Relaxed structures from a DFT study of the etch step (*Si)(*SiH)2SiH + NH3(g) → (*SiH)2SiH(NH2) + *SiH (NH3 breaking the Si-Si back bond) on Si(110), with one H on each top Si atom

They can include metastable forms, forms that only their symmetry keeps from distorting, and reference structures, such as a clean host or a free molecule. Many lattices were held, and may come from another functional. Learned potentials proposed many of the starting structures, and made any amorphous part.

A slab (27 H, 1 N and 60 Si atoms), relaxed in r2SCAN+rVV10 with the first 24 atoms held:
88
Lattice="11.531 0 0 0 10.8715 0 0 0 27.5" pbc="T T F"
H 0 0.874 6
H 3.844 0.874 6
H 7.687 0.874 6
H 1.922 3.203 6
H 5.766 3.203 6
H 9.609 3.203 6
H 0 6.309 6
H 3.844 6.309 6
H 7.687 6.309 6
H 1.922 8.639 6
H 5.766 8.639 6
H 9.609 8.639 6
Si 0 0 7.214
Si 3.844 0 7.214
Si 7.687 0 7.214
Si 1.922 4.077 7.214
Si 5.766 4.077 7.214
Si 9.609 4.077 7.214
Si 0 5.436 7.214
Si 3.844 5.436 7.214
Si 7.687 5.436 7.214
Si 1.922 9.513 7.214
Si 5.766 9.513 7.214
Si 9.609 9.513 7.214
Si 0 1.359 9.126
Si 3.844 1.359 9.126
Si 7.687 1.359 9.126
Si 1.922 2.716 9.125
Si 5.766 2.716 9.124
Si 9.609 2.716 9.126
Si 0 6.797 9.125
Si 3.843 6.797 9.124
Si 7.687 6.797 9.125
Si 1.922 8.154 9.126
Si 5.764 8.154 9.125
Si 9.609 8.155 9.126
Si 0.002 -0.001 11.044
Si 3.844 0.001 11.045
Si 7.685 -0.001 11.044
Si 1.922 4.08 11.039
Si 5.764 4.079 11.038
Si 9.609 4.079 11.041
Si 0 5.437 11.041
Si 3.844 5.437 11.039
Si 7.686 5.437 11.041
Si 1.924 9.511 11.046
Si 5.763 9.511 11.046
Si 9.609 9.515 11.043
Si 0.004 1.365 12.958
Si 3.845 1.367 12.959
Si 7.684 1.365 12.958
Si 1.923 2.728 12.96
Si 5.765 2.729 12.96
Si 9.609 2.718 12.957
Si 0.001 6.798 12.959
Si 3.844 6.772 12.972
Si 7.685 6.796 12.959
Si 1.93 8.145 12.96
Si 5.758 8.146 12.961
Si 9.608 8.152 12.957
Si 1.921 4.088 14.876
Si 5.766 4.085 14.879
Si 9.609 4.086 14.863
Si 3.845 5.426 14.908
Si 7.687 5.426 14.866
Si 11.53 5.428 14.865
Si 1.923 9.522 14.864
Si 5.763 9.522 14.864
Si 9.608 9.523 14.863
Si 0 10.863 14.861
Si 3.843 10.867 14.865
Si 7.686 10.863 14.862
H 0.001 0.857 16.081
H 3.843 0.863 16.084
H 7.685 0.857 16.082
H 1.876 3.184 16.064
H 5.81 3.176 16.062
H 9.609 3.215 16.079
H 7.695 6.298 16.081
H 11.523 6.299 16.08
H 3.842 6.358 16.07
H 1.923 8.658 16.084
H 5.763 8.658 16.084
H 9.609 8.656 16.081
N 3.887 4.161 18.13
H 3.053 3.586 18.185
H 4.669 3.554 18.35
H 3.824 4.841 18.881

A slab (27 H, 1 N and 60 Si atoms), relaxed in r2SCAN+rVV10 with the first 24 atoms held:
88
Lattice="11.531 0 0 0 10.8715 0 0 0 27.5" pbc="T T F"
H 0 0.874 6
H 3.844 0.874 6
H 7.687 0.874 6
H 1.922 3.203 6
H 5.766 3.203 6
H 9.609 3.203 6
H 0 6.309 6
H 3.844 6.309 6
H 7.687 6.309 6
H 1.922 8.639 6
H 5.766 8.639 6
H 9.609 8.639 6
Si 0 0 7.214
Si 3.844 0 7.214
Si 7.687 0 7.214
Si 1.922 4.077 7.214
Si 5.766 4.077 7.214
Si 9.609 4.077 7.214
Si 0 5.436 7.214
Si 3.844 5.436 7.214
Si 7.687 5.436 7.214
Si 1.922 9.513 7.214
Si 5.766 9.513 7.214
Si 9.609 9.513 7.214
Si 0 1.362 9.121
Si 3.85 1.36 9.127
Si 7.681 1.361 9.126
Si 1.925 2.713 9.122
Si 5.765 2.727 9.145
Si 9.606 2.713 9.122
Si 0 6.799 9.125
Si 3.846 6.795 9.123
Si 7.685 6.794 9.123
Si 1.926 8.156 9.127
Si 5.765 8.154 9.123
Si 9.605 8.155 9.126
Si -0.001 -0.001 11.034
Si 1.927 4.073 11.036
Si 9.604 4.074 11.036
Si 0 5.421 11.03
Si 3.855 5.422 11.028
Si 7.675 5.422 11.028
Si 1.928 9.526 11.039
Si 5.765 9.518 11.038
Si 9.602 9.526 11.038
Si 3.855 0.018 11.057
Si 7.676 0.017 11.056
Si 5.765 4.055 11.098
Si -0.001 1.365 12.944
Si 1.934 2.704 12.947
Si 9.596 2.704 12.947
Si 0.001 6.776 12.945
Si 3.842 6.787 12.931
Si 7.688 6.787 12.931
Si 1.917 8.138 12.933
Si 5.765 8.144 12.945
Si 9.615 8.136 12.931
Si 3.904 1.413 12.961
Si 7.626 1.413 12.96
Si 5.764 2.88 13.155
Si 1.923 4.076 14.845
Si 9.607 4.075 14.845
Si 1.902 9.498 14.838
Si 9.631 9.496 14.836
Si 3.824 10.826 14.806
Si 7.709 10.822 14.803
Si 0 10.863 14.843
Si 0 5.411 14.859
Si 3.763 5.521 14.898
Si 7.766 5.519 14.899
Si 5.765 9.505 14.859
Si 5.765 4.428 15.419
H 6.577 2.096 15.983
H 3.507 6.481 16.019
H 8.022 6.48 16.019
H 3.77 0.773 16.072
H 7.766 0.767 16.069
H 11.529 0.841 16.074
H 4.941 2.125 16.054
H 1.941 3.212 16.07
H 9.591 3.212 16.07
H 0 6.278 16.076
H 5.765 8.644 16.081
H 1.914 8.658 16.073
H 9.617 8.656 16.071
N 5.78 2.676 16.272
H 5.76 4.95 16.87
H 5.826 2.797 17.285

A slab (27 H, 1 N and 60 Si atoms), relaxed in r2SCAN+rVV10 with the first 24 atoms held:
88
Lattice="11.531 0 0 0 10.8715 0 0 0 27.5" pbc="T T F"
H 0 0.874 6
H 3.844 0.874 6
H 7.687 0.874 6
H 1.922 3.203 6
H 5.766 3.203 6
H 9.609 3.203 6
H 0 6.309 6
H 3.844 6.309 6
H 7.687 6.309 6
H 1.922 8.639 6
H 5.766 8.639 6
H 9.609 8.639 6
Si 0 0 7.214
Si 3.844 0 7.214
Si 7.687 0 7.214
Si 1.922 4.077 7.214
Si 5.766 4.077 7.214
Si 9.609 4.077 7.214
Si 0 5.436 7.214
Si 3.844 5.436 7.214
Si 7.687 5.436 7.214
Si 1.922 9.513 7.214
Si 5.766 9.513 7.214
Si 9.609 9.513 7.214
Si 0 1.363 9.121
Si 3.85 1.361 9.127
Si 7.681 1.361 9.127
Si 1.926 2.713 9.122
Si 5.766 2.727 9.146
Si 9.606 2.713 9.122
Si 0 6.799 9.125
Si 3.846 6.795 9.123
Si 7.685 6.795 9.123
Si 1.926 8.155 9.127
Si 5.766 8.154 9.124
Si 9.605 8.156 9.127
Si 0 0.001 11.033
Si 1.929 4.073 11.037
Si 9.604 4.073 11.036
Si 0.001 5.421 11.03
Si 3.856 5.423 11.029
Si 7.677 5.422 11.028
Si 1.928 9.527 11.038
Si 5.766 9.52 11.038
Si 9.603 9.527 11.038
Si 3.854 0.018 11.056
Si 7.677 0.018 11.057
Si 5.766 4.054 11.1
Si 0.001 1.365 12.944
Si 1.936 2.705 12.949
Si 9.598 2.705 12.948
Si 0.001 6.776 12.944
Si 3.844 6.789 12.931
Si 7.691 6.787 12.931
Si 1.917 8.137 12.93
Si 5.768 8.144 12.944
Si 9.616 8.138 12.932
Si 3.904 1.411 12.961
Si 7.629 1.411 12.962
Si 5.766 2.876 13.156
Si 1.926 4.08 14.845
Si 9.607 4.078 14.845
Si 1.901 9.493 14.836
Si 9.632 9.496 14.838
Si 3.823 10.819 14.803
Si 7.71 10.824 14.807
Si 0.002 10.862 14.842
Si 0 5.412 14.858
Si 3.768 5.523 14.898
Si 7.763 5.518 14.896
Si 5.768 9.504 14.859
Si 5.764 4.417 15.409
H 4.944 2.09 16.002
H 3.516 6.481 16.021
H 8.012 6.477 16.019
H 0.004 0.84 16.072
H 3.765 0.763 16.07
H 7.765 0.774 16.071
H 6.582 2.107 16.052
H 1.945 3.218 16.071
H 9.589 3.214 16.07
H 0 6.28 16.075
H 5.767 8.642 16.081
H 1.914 8.653 16.071
H 9.62 8.654 16.072
N 5.75 2.667 16.275
H 5.772 4.941 16.859
H 5.718 2.8 17.287

A slab (27 H, 1 N and 60 Si atoms), relaxed in r2SCAN+rVV10 with the first 24 atoms held:
88
Lattice="11.531 0 0 0 10.8715 0 0 0 27.5" pbc="T T F"
H 0 0.874 6
H 3.844 0.874 6
H 7.687 0.874 6
H 1.922 3.203 6
H 5.766 3.203 6
H 9.609 3.203 6
H 0 6.309 6
H 3.844 6.309 6
H 7.687 6.309 6
H 1.922 8.639 6
H 5.766 8.639 6
H 9.609 8.639 6
Si 0 0 7.214
Si 3.844 0 7.214
Si 7.687 0 7.214
Si 1.922 4.077 7.214
Si 5.766 4.077 7.214
Si 9.609 4.077 7.214
Si 0 5.436 7.214
Si 3.844 5.436 7.214
Si 7.687 5.436 7.214
Si 1.922 9.513 7.214
Si 5.766 9.513 7.214
Si 9.609 9.513 7.214
Si 0 1.364 9.124
Si 3.847 1.36 9.124
Si 7.683 1.36 9.124
Si 1.925 2.718 9.127
Si 5.765 2.724 9.13
Si 9.606 2.718 9.127
Si 0 6.794 9.126
Si 3.843 6.794 9.128
Si 7.688 6.794 9.128
Si 5.765 8.149 9.12
Si 1.92 8.152 9.126
Si 9.611 8.152 9.126
Si 0 0.007 11.042
Si 3.843 0.004 11.043
Si 7.687 0.003 11.042
Si 1.927 4.083 11.044
Si 9.603 4.083 11.044
Si 0 5.432 11.043
Si 3.861 5.422 11.038
Si 7.669 5.422 11.037
Si 1.92 9.518 11.038
Si 5.765 9.521 11.023
Si 9.61 9.518 11.038
Si 5.765 4.043 11.076
Si 0 1.388 12.95
Si 3.92 1.399 12.929
Si 7.611 1.399 12.928
Si 1.958 2.702 12.946
Si 9.574 2.701 12.946
Si 3.854 6.803 12.939
Si 7.676 6.803 12.939
Si 5.765 8.17 12.944
Si -0.001 6.788 12.966
Si 1.92 8.154 12.955
Si 9.61 8.154 12.955
Si 5.765 2.857 13.095
Si 0 0.017 14.845
Si 3.843 0.002 14.82
Si 7.686 0.002 14.819
Si 1.948 4.065 14.856
Si 9.583 4.064 14.856
Si 0 5.395 14.865
Si 1.915 9.543 14.852
Si 5.765 9.529 14.856
Si 9.615 9.543 14.851
Si 3.709 5.628 14.966
Si 7.823 5.628 14.965
H 5.764 2.747 15.341
Si 5.766 5.011 15.912
H 3.245 6.64 15.972
H 8.287 6.64 15.971
H 0 0.873 16.072
H 3.845 0.855 16.06
H 7.684 0.856 16.059
H 1.967 3.213 16.09
H 9.564 3.213 16.09
H -0.001 6.248 16.094
H 5.765 8.646 16.068
H 1.905 8.71 16.092
H 9.625 8.711 16.092
N 5.765 3.171 16.31
H 4.934 2.847 16.807
H 6.597 2.846 16.805
H 5.766 5.49 17.33

A slab (27 H, 1 N and 60 Si atoms), relaxed in r2SCAN+rVV10 with the first 24 atoms held:
88
Lattice="11.531 0 0 0 10.8715 0 0 0 27.5" pbc="T T F"
H 0 0.874 6
H 3.844 0.874 6
H 7.687 0.874 6
H 1.922 3.203 6
H 5.766 3.203 6
H 9.609 3.203 6
H 0 6.309 6
H 3.844 6.309 6
H 7.687 6.309 6
H 1.922 8.639 6
H 5.766 8.639 6
H 9.609 8.639 6
Si 0 0 7.214
Si 3.844 0 7.214
Si 7.687 0 7.214
Si 1.922 4.077 7.214
Si 5.766 4.077 7.214
Si 9.609 4.077 7.214
Si 0 5.436 7.214
Si 3.844 5.436 7.214
Si 7.687 5.436 7.214
Si 1.922 9.513 7.214
Si 5.766 9.513 7.214
Si 9.609 9.513 7.214
Si 0 1.36 9.127
Si 3.84 1.357 9.125
Si 7.692 1.357 9.125
Si 1.921 2.719 9.128
Si 5.766 2.707 9.105
Si 9.61 2.719 9.128
Si 0 6.793 9.128
Si 3.841 6.797 9.131
Si 7.689 6.797 9.131
Si 1.918 8.155 9.129
Si 5.765 8.151 9.123
Si 9.612 8.155 9.128
Si 1.925 4.082 11.045
Si 5.766 4.075 10.998
Si 9.606 4.082 11.045
Si 0 5.436 11.05
Si 5.766 9.512 11.037
Si 3.84 10.863 11.039
Si 7.692 10.863 11.039
Si 0 0.01 11.053
Si 3.848 5.435 11.051
Si 7.683 5.435 11.051
Si 1.915 9.51 11.05
Si 9.616 9.51 11.05
Si 5.766 2.686 12.871
Si 3.842 1.35 12.954
Si 7.689 1.35 12.954
Si 0 1.393 12.962
Si 1.94 2.73 12.966
Si 9.591 2.73 12.966
Si 0 6.781 12.979
Si 3.858 6.787 12.979
Si 7.673 6.787 12.979
Si 1.925 8.142 12.967
Si 9.606 8.142 12.967
Si 5.766 8.159 12.957
H 5.766 3.604 14.04
Si 0 0.014 14.852
Si 1.964 4.084 14.885
Si 9.567 4.084 14.884
Si 0 5.39 14.879
Si 1.911 9.533 14.863
Si 5.766 9.517 14.871
Si 9.62 9.533 14.863
Si 3.844 10.859 14.867
Si 7.688 10.858 14.867
Si 3.745 5.63 15.03
Si 7.787 5.63 15.03
H 3.191 6.68 15.943
H 8.341 6.68 15.942
H 0 0.87 16.078
H 3.836 0.857 16.083
H 7.696 0.857 16.083
H 1.951 3.195 16.088
H 9.581 3.195 16.088
Si 5.766 5.037 16.125
H 0 6.263 16.092
H 5.766 8.63 16.076
H 1.879 8.699 16.1
H 9.653 8.699 16.1
N 5.767 3.378 16.585
H 4.934 2.943 16.954
H 6.601 2.943 16.95
H 5.766 5.981 17.29

A slab (27 H, 1 N and 60 Si atoms), relaxed in r2SCAN+rVV10 with the first 24 atoms held:
88
Lattice="11.531 0 0 0 10.8715 0 0 0 27.5" pbc="T T F"
H 0 0.874 6
H 3.844 0.874 6
H 7.687 0.874 6
H 1.922 3.203 6
H 5.766 3.203 6
H 9.609 3.203 6
H 0 6.309 6
H 3.844 6.309 6
H 7.687 6.309 6
H 1.922 8.639 6
H 5.766 8.639 6
H 9.609 8.639 6
Si 0 0 7.214
Si 3.844 0 7.214
Si 7.687 0 7.214
Si 1.922 4.077 7.214
Si 5.766 4.077 7.214
Si 9.609 4.077 7.214
Si 0 5.436 7.214
Si 3.844 5.436 7.214
Si 7.687 5.436 7.214
Si 1.922 9.513 7.214
Si 5.766 9.513 7.214
Si 9.609 9.513 7.214
Si 0 1.358 9.126
Si 3.843 1.36 9.126
Si 7.686 1.359 9.126
Si 1.921 2.716 9.124
Si 5.765 2.717 9.123
Si 9.609 2.716 9.126
Si 0 6.796 9.125
Si 3.844 6.795 9.127
Si 7.687 6.797 9.125
Si 1.922 8.153 9.127
Si 5.764 8.154 9.126
Si 9.609 8.154 9.125
Si 3.842 0 11.043
Si 1.922 4.079 11.037
Si 5.764 4.079 11.037
Si 9.608 4.078 11.04
Si -0.001 5.436 11.04
Si 3.843 5.436 11.045
Si 7.686 5.436 11.04
Si 1.923 9.509 11.046
Si 5.761 9.51 11.046
Si 9.607 9.515 11.041
Si 0.001 10.869 11.043
Si 7.683 10.869 11.044
Si 0.001 1.363 12.955
Si 3.842 1.367 12.956
Si 7.684 1.362 12.958
Si 1.919 2.726 12.956
Si 5.765 2.725 12.957
Si 9.608 2.717 12.956
Si -0.001 6.797 12.956
Si 3.843 6.768 12.982
Si 7.685 6.796 12.958
Si 1.929 8.143 12.961
Si 5.756 8.143 12.962
Si 9.607 8.153 12.955
Si 1.911 4.082 14.873
Si 5.771 4.079 14.874
Si 9.608 4.087 14.862
Si 3.842 5.41 14.915
Si 7.686 5.426 14.864
Si 11.528 5.429 14.862
Si 1.918 9.52 14.863
Si 5.763 9.52 14.863
Si 9.608 9.522 14.861
Si 3.84 10.861 14.858
Si 7.685 10.861 14.862
Si 11.529 10.864 14.86
H 3.841 0.856 16.079
H 7.685 0.856 16.081
H 11.53 0.858 16.079
H 1.848 3.174 16.057
H 5.832 3.169 16.057
H 9.61 3.217 16.079
H 3.842 6.327 16.089
H 7.69 6.297 16.079
H 11.523 6.301 16.077
H 1.918 8.659 16.084
H 5.761 8.658 16.084
H 9.61 8.654 16.078
H 3.837 2.85 17.61
N 3.844 3.792 17.989
H 3.034 3.867 18.596
H 4.663 3.859 18.584

A slab (27 H, 1 N and 60 Si atoms), relaxed in r2SCAN+rVV10 with the first 24 atoms held:
88
Lattice="11.531 0 0 0 10.8715 0 0 0 27.5" pbc="T T F"
H 0 0.874 6
H 3.844 0.874 6
H 7.687 0.874 6
H 1.922 3.203 6
H 5.766 3.203 6
H 9.609 3.203 6
H 0 6.309 6
H 3.844 6.309 6
H 7.687 6.309 6
H 1.922 8.639 6
H 5.766 8.639 6
H 9.609 8.639 6
Si 0 0 7.214
Si 3.844 0 7.214
Si 7.687 0 7.214
Si 1.922 4.077 7.214
Si 5.766 4.077 7.214
Si 9.609 4.077 7.214
Si 0 5.436 7.214
Si 3.844 5.436 7.214
Si 7.687 5.436 7.214
Si 1.922 9.513 7.214
Si 5.766 9.513 7.214
Si 9.609 9.513 7.214
Si -0.001 1.359 9.126
Si 3.844 1.359 9.126
Si 7.687 1.359 9.126
Si 1.922 2.716 9.126
Si 5.765 2.716 9.124
Si 9.609 2.716 9.124
Si 0 6.796 9.125
Si 3.844 6.797 9.125
Si 7.688 6.796 9.125
Si 1.922 8.155 9.126
Si 5.767 8.154 9.126
Si 9.609 8.154 9.127
Si 3.846 -0.001 11.045
Si 7.687 0.001 11.044
Si 11.528 0 11.045
Si 1.921 4.078 11.042
Si 5.766 4.078 11.039
Si 9.607 4.078 11.038
Si -0.001 5.435 11.041
Si 3.844 5.435 11.041
Si 7.686 5.435 11.04
Si 1.922 9.516 11.043
Si 5.768 9.51 11.047
Si 9.607 9.511 11.046
Si 3.846 1.363 12.96
Si 7.687 1.367 12.958
Si 11.527 1.364 12.959
Si 1.921 2.717 12.959
Si 5.766 2.727 12.962
Si 9.608 2.728 12.959
Si -0.001 6.798 12.957
Si 3.845 6.796 12.958
Si 7.687 6.766 12.975
Si 5.775 8.143 12.962
Si 9.6 8.143 12.96
Si 1.922 8.153 12.956
Si 1.92 4.088 14.864
Si 5.761 4.085 14.879
Si 9.613 4.086 14.878
Si 0 5.43 14.863
Si 3.841 5.427 14.865
Si 7.687 5.421 14.915
Si 1.92 9.521 14.863
Si 5.766 9.518 14.865
Si 9.607 9.517 14.865
Si 3.843 10.86 14.864
Si 7.687 10.862 14.861
Si 11.528 10.861 14.863
H 3.842 0.853 16.084
H 7.688 0.859 16.081
H 11.528 0.854 16.083
H 1.918 3.219 16.082
H 5.704 3.179 16.066
H 9.673 3.176 16.06
H 0.006 6.302 16.078
H 3.835 6.299 16.079
H 7.686 6.365 16.066
H 1.919 8.652 16.08
H 5.77 8.655 16.086
H 9.604 8.653 16.085
H 7.637 3.048 17.781
N 7.721 4.044 17.954
H 8.583 4.178 18.474
H 6.959 4.3 18.574

A slab (27 H, 1 N and 60 Si atoms), relaxed in r2SCAN+rVV10 with the first 24 atoms held:
88
Lattice="11.531 0 0 0 10.8715 0 0 0 27.5" pbc="T T F"
H 0 0.874 6
H 3.844 0.874 6
H 7.687 0.874 6
H 1.922 3.203 6
H 5.766 3.203 6
H 9.609 3.203 6
H 0 6.309 6
H 3.844 6.309 6
H 7.687 6.309 6
H 1.922 8.639 6
H 5.766 8.639 6
H 9.609 8.639 6
Si 0 0 7.214
Si 3.844 0 7.214
Si 7.687 0 7.214
Si 1.922 4.077 7.214
Si 5.766 4.077 7.214
Si 9.609 4.077 7.214
Si 0 5.436 7.214
Si 3.844 5.436 7.214
Si 7.687 5.436 7.214
Si 1.922 9.513 7.214
Si 5.766 9.513 7.214
Si 9.609 9.513 7.214
Si 0 1.359 9.126
Si 3.844 1.361 9.125
Si 7.687 1.361 9.125
Si 1.921 2.717 9.126
Si 5.766 2.718 9.125
Si 9.609 2.717 9.126
Si 0 6.796 9.125
Si 3.844 6.796 9.126
Si 7.687 6.796 9.126
Si 1.921 8.153 9.126
Si 5.765 8.153 9.126
Si 9.609 8.153 9.126
Si 3.842 0 11.04
Si 7.686 0 11.04
Si 11.53 -0.001 11.042
Si 1.921 4.079 11.042
Si 5.765 4.078 11.042
Si 9.608 4.078 11.042
Si 3.844 5.436 11.043
Si 7.686 5.436 11.043
Si 11.53 5.435 11.041
Si 1.921 9.513 11.042
Si 5.764 9.514 11.043
Si 9.608 9.514 11.042
Si 3.842 1.363 12.955
Si 7.685 1.362 12.955
Si 11.529 1.361 12.958
Si 1.919 2.719 12.959
Si 5.764 2.722 12.962
Si 9.607 2.719 12.96
Si 3.843 6.794 12.963
Si 7.685 6.794 12.963
Si 11.529 6.794 12.959
Si 1.92 8.15 12.957
Si 5.764 8.154 12.962
Si 9.607 8.152 12.958
Si 1.921 4.086 14.867
Si 5.763 4.079 14.876
Si 9.606 4.086 14.868
Si 3.844 5.424 14.871
Si 7.682 5.425 14.871
Si 11.529 5.425 14.867
Si 1.916 9.519 14.864
Si 5.763 9.525 14.87
Si 9.609 9.521 14.865
Si 3.837 10.861 14.858
Si 7.688 10.863 14.859
Si 11.528 10.864 14.865
H 0 0.861 16.082
H 3.826 0.867 16.07
H 7.697 0.869 16.07
H 1.919 3.212 16.08
H 5.765 3.21 16.09
H 9.608 3.212 16.081
H 3.84 6.299 16.082
H 7.685 6.299 16.083
H 11.529 6.299 16.08
H 1.919 8.652 16.081
H 5.763 8.658 16.088
H 9.606 8.653 16.082
H 5.021 1.396 18.008
H 6.635 1.322 18.158
N 5.809 1.798 18.505
H 5.707 1.528 19.478

A slab (27 H, 1 N and 60 Si atoms), relaxed in r2SCAN+rVV10 with the first 24 atoms held:
88
Lattice="11.531 0 0 0 10.8715 0 0 0 27.5" pbc="T T F"
H 0 0.874 6
H 3.844 0.874 6
H 7.687 0.874 6
H 1.922 3.203 6
H 5.766 3.203 6
H 9.609 3.203 6
H 0 6.309 6
H 3.844 6.309 6
H 7.687 6.309 6
H 1.922 8.639 6
H 5.766 8.639 6
H 9.609 8.639 6
Si 0 0 7.214
Si 3.844 0 7.214
Si 7.687 0 7.214
Si 1.922 4.077 7.214
Si 5.766 4.077 7.214
Si 9.609 4.077 7.214
Si 0 5.436 7.214
Si 3.844 5.436 7.214
Si 7.687 5.436 7.214
Si 1.922 9.513 7.214
Si 5.766 9.513 7.214
Si 9.609 9.513 7.214
Si 0.001 1.36 9.126
Si 3.839 1.359 9.124
Si 7.692 1.359 9.124
Si 1.921 2.72 9.128
Si 5.766 2.71 9.111
Si 9.611 2.72 9.128
Si 0 6.792 9.127
Si 3.842 6.796 9.131
Si 7.689 6.796 9.131
Si 1.918 8.154 9.128
Si 5.765 8.15 9.122
Si 9.613 8.154 9.128
Si 1.924 4.081 11.045
Si 5.765 4.083 11.009
Si 9.606 4.081 11.044
Si 0 5.437 11.05
Si 1.914 9.509 11.048
Si 5.765 9.512 11.034
Si 9.619 9.51 11.048
Si 3.838 10.86 11.032
Si 7.692 10.86 11.033
Si 0.001 0.012 11.052
Si 3.844 5.437 11.053
Si 7.686 5.437 11.052
Si 3.831 1.342 12.949
Si 7.698 1.343 12.949
Si 5.764 2.666 12.868
Si -0.001 1.392 12.963
Si 1.937 2.734 12.969
Si 9.593 2.734 12.968
Si 0 6.784 12.978
Si 3.858 6.788 12.98
Si 7.676 6.789 12.977
Si 1.925 8.143 12.966
Si 9.607 8.145 12.964
Si 5.767 8.157 12.95
H 5.762 3.568 14.062
Si -0.001 0.016 14.855
Si 1.961 4.086 14.889
Si 9.566 4.092 14.884
Si -0.001 5.392 14.875
Si 1.907 9.53 14.864
Si 5.764 9.513 14.862
Si 9.622 9.531 14.864
Si 3.84 10.853 14.863
Si 7.687 10.852 14.862
Si 3.75 5.618 15.023
Si 7.77 5.619 15.018
H 5.723 2.515 16.046
H 3.224 6.665 15.957
H 8.3 6.666 15.951
H 0 0.871 16.081
H 3.848 0.866 16.069
H 7.678 0.866 16.069
H 1.943 3.198 16.09
H 9.582 3.203 16.086
Si 5.755 4.931 16.098
H -0.001 6.268 16.087
H 5.765 8.631 16.071
H 1.879 8.694 16.099
H 9.649 8.694 16.1
N 5.669 3.309 16.666
H 5.781 5.737 17.354
H 6.054 3.087 17.572

A slab (27 H, 1 N and 60 Si atoms), relaxed in r2SCAN+rVV10 with the first 24 atoms held:
88
Lattice="11.531 0 0 0 10.8715 0 0 0 27.5" pbc="T T F"
H 0 0.874 6
H 3.844 0.874 6
H 7.687 0.874 6
H 1.922 3.203 6
H 5.766 3.203 6
H 9.609 3.203 6
H 0 6.309 6
H 3.844 6.309 6
H 7.687 6.309 6
H 1.922 8.639 6
H 5.766 8.639 6
H 9.609 8.639 6
Si 0 0 7.214
Si 3.844 0 7.214
Si 7.687 0 7.214
Si 1.922 4.077 7.214
Si 5.766 4.077 7.214
Si 9.609 4.077 7.214
Si 0 5.436 7.214
Si 3.844 5.436 7.214
Si 7.687 5.436 7.214
Si 1.922 9.513 7.214
Si 5.766 9.513 7.214
Si 9.609 9.513 7.214
Si 0 1.36 9.127
Si 3.839 1.359 9.124
Si 7.691 1.359 9.123
Si 1.92 2.72 9.128
Si 5.765 2.71 9.111
Si 9.61 2.72 9.128
Si 0 6.792 9.127
Si 3.842 6.796 9.131
Si 7.689 6.796 9.131
Si 1.918 8.154 9.128
Si 5.765 8.15 9.122
Si 9.613 8.154 9.127
Si 1.924 4.08 11.045
Si 5.766 4.082 11.009
Si 9.607 4.08 11.046
Si 0 5.436 11.049
Si 1.913 9.51 11.048
Si 5.765 9.513 11.033
Si 9.617 9.509 11.048
Si 3.839 10.861 11.034
Si 7.693 10.861 11.032
Si 0 0.012 11.053
Si 3.844 5.437 11.051
Si 7.686 5.436 11.052
Si 5.768 2.666 12.869
Si 5.764 8.157 12.948
Si 3.833 1.344 12.952
Si 7.7 1.341 12.95
Si 0 1.393 12.964
Si 1.938 2.734 12.97
Si 9.593 2.734 12.97
Si -0.001 6.783 12.977
Si 3.855 6.789 12.976
Si 7.673 6.788 12.978
Si 1.923 8.144 12.964
Si 9.605 8.143 12.965
H 5.771 3.568 14.063
Si -0.001 0.015 14.855
Si 1.964 4.094 14.885
Si 9.567 4.088 14.89
Si 11.529 5.393 14.875
Si 1.907 9.529 14.864
Si 5.767 9.511 14.861
Si 9.622 9.529 14.864
Si 3.842 10.849 14.862
Si 7.689 10.852 14.864
Si 3.761 5.618 15.017
Si 7.776 5.618 15.02
H 5.738 2.493 16.028
H 3.236 6.667 15.95
H 8.297 6.668 15.954
H 0 0.869 16.081
H 3.851 0.86 16.071
H 7.68 0.864 16.07
H 1.947 3.204 16.087
H 9.585 3.199 16.09
Si 5.772 4.913 16.092
H -0.001 6.27 16.086
H 5.765 8.627 16.069
H 1.881 8.692 16.099
H 9.651 8.693 16.099
N 5.851 3.285 16.641
H 5.762 5.702 17.359
H 5.558 3.067 17.581

A slab (27 H, 1 N and 60 Si atoms), relaxed in r2SCAN+rVV10 with the first 24 atoms held:
88
Lattice="11.531 0 0 0 10.8715 0 0 0 27.5" pbc="T T F"
H 0 0.874 6
H 3.844 0.874 6
H 7.687 0.874 6
H 1.922 3.203 6
H 5.766 3.203 6
H 9.609 3.203 6
H 0 6.31 6
H 3.844 6.31 6
H 7.687 6.31 6
H 1.922 8.639 6
H 5.766 8.639 6
H 9.609 8.639 6
Si 0 0 7.214
Si 3.844 0 7.214
Si 7.687 0 7.214
Si 1.922 4.077 7.214
Si 5.766 4.077 7.214
Si 9.609 4.077 7.214
Si 0 5.436 7.214
Si 3.844 5.436 7.214
Si 7.687 5.436 7.214
Si 1.922 9.513 7.214
Si 5.766 9.513 7.214
Si 9.609 9.513 7.214
Si 0 1.36 9.126
Si 3.84 1.359 9.124
Si 7.692 1.359 9.124
Si 1.92 2.72 9.128
Si 5.766 2.709 9.111
Si 9.61 2.72 9.128
Si 0 6.792 9.128
Si 3.842 6.796 9.131
Si 7.689 6.796 9.131
Si 1.918 8.154 9.128
Si 5.765 8.15 9.122
Si 9.613 8.153 9.127
Si 1.924 4.081 11.045
Si 5.765 4.082 11.009
Si 9.607 4.081 11.046
Si 0 5.437 11.05
Si 1.913 9.51 11.048
Si 5.766 9.512 11.034
Si 9.618 9.508 11.048
Si 3.839 10.86 11.033
Si 7.693 10.859 11.032
Si 0 0.011 11.052
Si 3.844 5.437 11.052
Si 7.686 5.436 11.053
Si 3.834 1.343 12.949
Si 7.699 1.341 12.949
Si 5.767 2.666 12.868
Si 0.001 1.391 12.963
Si 1.938 2.733 12.969
Si 9.594 2.732 12.968
Si 0 6.784 12.978
Si 3.854 6.789 12.977
Si 7.673 6.788 12.979
Si 1.924 8.145 12.964
Si 9.606 8.143 12.966
Si 5.764 8.157 12.95
H 5.765 3.568 14.062
Si 0 0.014 14.856
Si 1.967 4.092 14.884
Si 9.571 4.084 14.889
Si 0.001 5.391 14.875
Si 1.909 9.531 14.865
Si 5.766 9.513 14.863
Si 9.623 9.529 14.865
Si 3.843 10.853 14.863
Si 7.69 10.852 14.864
Si 3.761 5.621 15.019
Si 7.784 5.619 15.021
H 3.227 6.667 15.95
H 8.312 6.664 15.956
H -0.001 0.869 16.081
H 3.853 0.867 16.07
H 7.682 0.865 16.07
H 5.864 2.535 16.05
H 1.952 3.204 16.087
H 9.588 3.198 16.091
Si 5.779 4.944 16.098
H 0 6.267 16.087
H 5.765 8.629 16.071
H 1.883 8.693 16.1
H 9.651 8.692 16.101
N 5.88 3.324 16.679
H 5.749 5.764 17.345
H 5.412 3.097 17.545
